Relaxed structures from a DFT study of the aqueous equilibrium [BiCl3(H2O)3] + Cl⁻ ⇌ [BiCl4(H2O)2]⁻ + H2O

They can include metastable forms and fragments. Learned potentials proposed many of the starting structures.

A dissolved species (1 Bi, 4 Cl, 4 H and 2 O atoms, charge -1, singlet), relaxed in B3LYP-D4 in a continuum of water:
11
pbc="F F F"
Bi -0.112 0.568 -0.543
Cl -1.731 2.644 -0.712
Cl -1.926 -1.199 -1.578
Cl 1.802 1.923 0.875
Cl 1.025 1.04 -2.871
O -1.117 -0.151 1.834
O 1.427 -1.583 -0.176
H -2.077 -0.282 1.768
H -1.01 0.562 2.485
H 2.365 -1.333 -0.149
H 1.355 -2.189 -0.932

A dissolved species (1 Bi, 4 Cl, 2 H and 1 O atoms, charge -1, singlet), relaxed in B3LYP-D4 in a continuum of water:
8
pbc="F F F"
Bi 0.695 -0.132 -0.609
Cl -0.844 -2.089 -1.727
Cl 1.924 0.437 -2.855
Cl -1.116 1.621 -1.047
Cl 2.148 1.651 0.869
O -0.615 -0.676 1.645
H -1.547 -0.904 1.487
H -0.645 0.093 2.238

A dissolved species (1 Bi and 4 Cl atoms, charge -1, singlet), relaxed in B3LYP-D4 in a continuum of water:
5
pbc="F F F"
Bi -0.215 0.388 0.474
Cl -0.045 0.618 -2.06
Cl 0.78 -1.962 0.497
Cl 2.232 1.53 0.817
Cl -2.752 -0.574 0.272

A dissolved species (1 Bi, 4 Cl, 8 H and 4 O atoms, charge -1, singlet), relaxed in B3LYP-D4 in a continuum of water:
17
pbc="F F F"
Bi -0.121 0.429 -0.082
Cl 1.411 1.821 -1.797
Cl 2.186 -1.125 0.975
Cl -2.255 -1.512 0.136
Cl -1.756 2.451 0.441
O 1.362 1.849 1.55
O -0.566 -0.247 2.511
O 0.586 -1.696 -1.667
O -1.55 0.419 -2.249
H 2.105 1.231 1.681
H 1.746 2.612 1.086
H -1.267 -0.904 2.347
H 0.232 -0.778 2.685
H -0.148 -2.322 -1.54
H 1.283 -2.007 -1.059
H -2.211 -0.266 -2.034
H -1.035 0.046 -2.984

A dissolved species with 12 outer waters (1 Bi, 4 Cl, 28 H and 14 O atoms, charge -1, singlet), relaxed in B3LYP-D4 in a continuum of water:
47
pbc="F F F"
Bi 0.19 1.535 -0.806
Cl -1.505 3.658 -0.463
Cl -1.731 0.178 -2.269
Cl 2.103 2.798 0.735
Cl 1.339 2.534 -3.078
O -0.572 0.537 1.36
O 1.385 -0.636 -0.806
H -1.491 0.167 1.233
H -0.615 1.26 2.047
H 2.175 -0.58 -0.199
H 1.677 -1.005 -1.695
O 0.975 0.779 4.947
H 1.144 0.073 4.275
H 1.853 1.055 5.252
O 0.553 -3.561 2.39
H 1.296 -4.164 2.237
H 0.229 -3.319 1.488
O -4.052 2.14 0.869
H -3.327 2.637 0.436
H -4.831 2.311 0.319
O 0.385 -0.097 -4.731
H 0.781 0.755 -4.46
H -0.412 -0.148 -4.168
O 1.936 -1.773 -3.128
H 1.376 -2.573 -2.981
H 1.427 -1.226 -3.771
O -2.998 -0.389 0.702
H -3.485 0.469 0.774
H -2.782 -0.45 -0.248
O -1.593 3.927 -3.763
H -1.784 3.927 -2.806
H -0.702 3.535 -3.802
O -0.2 2.504 3.14
H 0.535 2.856 2.604
H 0.243 1.971 3.846
O -0.328 -2.647 -0.055
H -1.223 -2.286 0.036
H 0.248 -1.867 -0.253
O 1.269 -0.94 2.837
H 0.581 -0.511 2.277
H 1.07 -1.906 2.785
O 0.304 -3.92 -2.44
H -0.034 -3.53 -1.599
H -0.473 -3.99 -3.016
O 3.26 -0.257 1.081
H 3.168 0.715 1.075
H 2.637 -0.546 1.794

A dissolved species with 12 outer waters (1 Bi, 4 Cl, 26 H and 13 O atoms, charge -1, singlet), relaxed in B3LYP-D4 in a continuum of water:
44
pbc="F F F"
Bi 1.219 -0.755 1.382
Cl 0.298 -2.286 -0.79
Cl 3.774 -1.213 0.803
Cl 1.299 1.629 0.05
Cl 1.821 0.517 3.726
O -1.26 -0.192 1.884
H -1.757 -0.168 1.018
H -1.293 0.713 2.288
O -0.964 2.14 3.242
H -0.856 2.933 2.694
H -0.053 1.882 3.486
O 1.264 -2.896 2.71
H 0.525 -3.457 2.353
H 0.962 -2.669 3.63
O 0.331 3.094 -5.211
H 1.262 3.332 -5.088
H -0.152 3.562 -4.487
O -1.185 4.143 -3.156
H -0.724 4.77 -2.579
H -1.251 3.31 -2.629
O -2.403 -0.418 -0.534
H -2.084 0.353 -1.066
H -1.789 -1.135 -0.784
O -0.326 0.565 -4.221
H 0.475 0.04 -3.977
H 0.006 1.393 -4.639
O 0.163 -2.056 5.061
H 0.468 -1.136 4.968
H -0.726 -2.072 4.636
O 1.792 -1.007 -3.389
H 2.475 -0.449 -2.947
H 1.357 -1.467 -2.645
O -2.095 -2.23 3.453
H -1.897 -1.433 2.898
H -3.024 -2.15 3.716
O -1.25 1.657 -1.928
H -0.918 1.207 -2.755
H -0.471 1.679 -1.335
O -0.975 -4.114 1.746
H -0.952 -3.701 0.865
H -1.524 -3.508 2.298
O 3.6 0.555 -1.97
H 3.9 -0.06 -1.274
H 2.938 1.099 -1.5

A dissolved species with 12 outer waters (1 Bi, 4 Cl, 30 H and 15 O atoms, charge -1, singlet), relaxed in B3LYP-D4 in a continuum of water:
50
pbc="F F F"
Bi 1.152 -0.727 0.237
Cl 3.769 -1.413 0.119
Cl 1.702 2.001 -0.408
Cl 0.943 -2.556 2.472
Cl 1.084 -0.753 -2.574
O 1.555 0.472 2.507
O -1.229 -0.166 0.633
O 0.043 -2.901 -0.465
H 1.092 1.35 2.58
H 1.159 -0.125 3.164
H -1.452 0.752 0.946
H -1.658 -0.802 1.268
H -0.829 -2.721 -0.911
H -0.166 -3.347 0.374
O -1.909 2.358 1.301
H -1.771 2.652 0.368
H -1.143 2.715 1.793
O 0.633 3.004 2.392
H 1.006 2.993 1.486
H 1.324 3.454 2.942
O -1.328 2.826 -1.372
H -1.644 1.996 -1.801
H -0.375 2.665 -1.235
O -1.937 0.33 -2.464
H -2.241 0.194 -3.392
H -0.988 0.088 -2.496
O -2.222 -2.021 2.312
H -1.334 -2.381 2.51
H -2.637 -2.668 1.689
O -2.619 -0.505 -5.017
H -2.227 -0.01 -5.752
H -2.032 -1.285 -4.891
O 2.753 3.937 3.852
H 3.32 3.164 3.597
H 3.189 4.711 3.466
O 4.06 1.631 3.14
H 4.429 1.703 2.23
H 3.237 1.115 3.003
O -3.447 -3.622 0.437
H -3.17 -4.55 0.438
H -3.082 -3.244 -0.396
O -2.298 -2.385 -1.745
H -2.32 -1.406 -1.838
H -2.023 -2.693 -2.634
O -0.994 -2.613 -4.205
H -0.222 -2.185 -3.776
H -0.632 -3.345 -4.727
O 4.809 1.646 0.437
H 3.956 1.988 0.105
H 4.714 0.681 0.303
